Relaxed surfaces of ZnTiO3 (R-3)

Miller indices refer to the conventional cell with roughly a = 5.1 Å, c = 13.9 Å. A slab's termination, or an adsorbate's site, needn't be the most stable one. Unless it was free, the lattice is the bulk crystal's, which may come from another functional.

A (0001) slab (18 O, 6 Ti and 6 Zn atoms), relaxed in r2SCAN:
30
Lattice="5.0711 0 0 -2.5355 4.3917 0 0 0 27.8192" pbc="T T F"
Zn 0 0 7.946
O 1.851 0.045 8.188
O 4.107 1.581 8.188
O 1.649 2.766 8.188
Ti 0 2.928 9.015
Ti 2.536 1.464 9.49
O 0.862 1.604 10.367
O -1.577 2.843 10.367
O 0.715 4.336 10.367
Zn 0 0 11.253
Zn 0 2.928 11.958
O 1.556 0.086 12.813
O 4.219 1.305 12.813
O 1.832 3.001 12.813
Ti 2.536 1.464 13.607
Ti 0 0 14.212
O 3.388 0.159 15.006
O 0.979 1.378 15.006
O 3.24 2.855 15.006
Zn 0 2.928 15.861
Zn 2.536 1.464 16.567
O -0.715 1.52 17.452
O 1.577 3.013 17.452
O -0.862 4.251 17.452
Ti 0 0 18.329
Ti 0 2.928 18.804
O 0.684 1.419 19.632
O -1.649 3.089 19.632
O 0.965 4.275 19.632
Zn 2.536 1.464 19.873

A (10-17) slab (36 O, 12 Ti and 12 Zn atoms), relaxed in r2SCAN:
60
Lattice="5.0711 0 0 -2.5355 11.2425 0 0 0 26.2616" pbc="T T F"
O -1.499 8.497 7.456
O 0.835 9.606 7.793
Zn -0.024 11.227 8.241
O -1.896 11.213 8.478
Ti -0.142 7.937 8.616
Ti 2.503 9.432 8.553
O -0.61 6.142 8.767
O 3.376 1.458 9.079
O 1.67 7.729 9.325
O 0.779 2.697 9.639
Zn -0.066 4.438 9.688
Zn 2.678 6.111 9.657
O -1.009 8.878 9.936
Ti -0.097 0.824 10.169
O 3.126 4.175 10.302
Ti 2.429 2.379 10.397
O 1.74 10.321 10.421
O 1.574 0.655 11.031
O 0.978 5.472 11.037
Zn -0.05 10.121 11.281
Zn 2.496 8.456 11.357
O 4.027 1.735 11.586
O 3.367 6.587 11.558
Ti 2.51 4.785 12.244
O 0.698 8.122 12.157
O 1.815 3.058 12.321
Ti -0.01 6.398 12.317
O -1.54 9.538 12.713
Zn -0.051 2.734 13.029
O -0.861 4.594 13.002
Zn 2.586 1.269 13.232
O 0.861 10.652 13.259
O 1.54 5.708 13.548
O 0.721 0.945 13.941
Ti 0.01 8.847 13.945
Ti 2.561 10.461 14.017
O -0.698 7.123 14.104
O 3.58 2.268 14.676
O 1.704 8.658 14.703
Zn 2.575 6.789 14.905
Zn 0.05 5.124 14.981
O 0.962 3.348 15.231
O -0.978 9.774 15.225
O 3.331 4.925 15.841
Ti 0.107 1.623 15.864
O 1.945 11.071 15.96
Ti 2.632 3.179 16.092
O 1.009 6.367 16.325
O 1.756 1.305 16.622
Zn 2.393 9.134 16.605
Zn 0.066 10.808 16.574
O -1.67 7.516 16.937
O 4.231 2.545 17.182
O 0.61 9.103 17.495
Ti 0.142 7.309 17.645
Ti 2.568 5.814 17.709
O 1.896 4.033 17.784
Zn 0.024 4.018 18.02
O -0.835 5.639 18.468
O 1.499 6.749 18.806

A (10-14) slab (24 O, 8 Ti and 8 Zn atoms), relaxed in r2SCAN:
40
Lattice="5.0711 0 0 0 7.4616 0 0 0 25.3841" pbc="T T F"
O 0.924 6.179 7.387
O 1.745 3.465 8.088
O 3.247 7.293 8.07
Ti 2.225 5.24 8.34
Zn 2.359 1.51 8.531
Ti 4.854 6.736 8.677
O 4.054 4.91 8.842
Zn 5.06 3.224 8.963
O 0.529 1.071 9.102
O 1.415 5.764 9.891
O 3.466 2.241 10.043
O 4.286 6.958 10.758
O 0.792 3.161 10.894
Ti 5.02 1.19 11.025
Zn 5.064 4.998 11.279
Zn 2.468 6.532 11.451
Ti 2.497 2.759 11.563
O 1.625 0.87 11.761
O 3.228 4.471 11.864
O 4.028 1.779 12.543
O 1.043 5.682 12.841
O 1.843 2.991 13.52
O 3.446 6.592 13.623
Ti 2.574 4.702 13.822
Zn 2.603 0.929 13.933
Zn 0.007 2.463 14.105
Ti 0.051 6.272 14.359
O 4.279 4.301 14.49
O 0.785 0.504 14.626
O 1.605 5.221 15.341
O 3.656 1.697 15.493
O 4.542 6.391 16.282
Zn 0.011 4.238 16.421
O 1.017 2.551 16.542
Ti 0.217 0.725 16.707
Zn 2.712 5.952 16.853
Ti 2.847 2.222 17.044
O 1.825 0.169 17.314
O 3.326 3.996 17.296
O 4.147 1.282 17.997
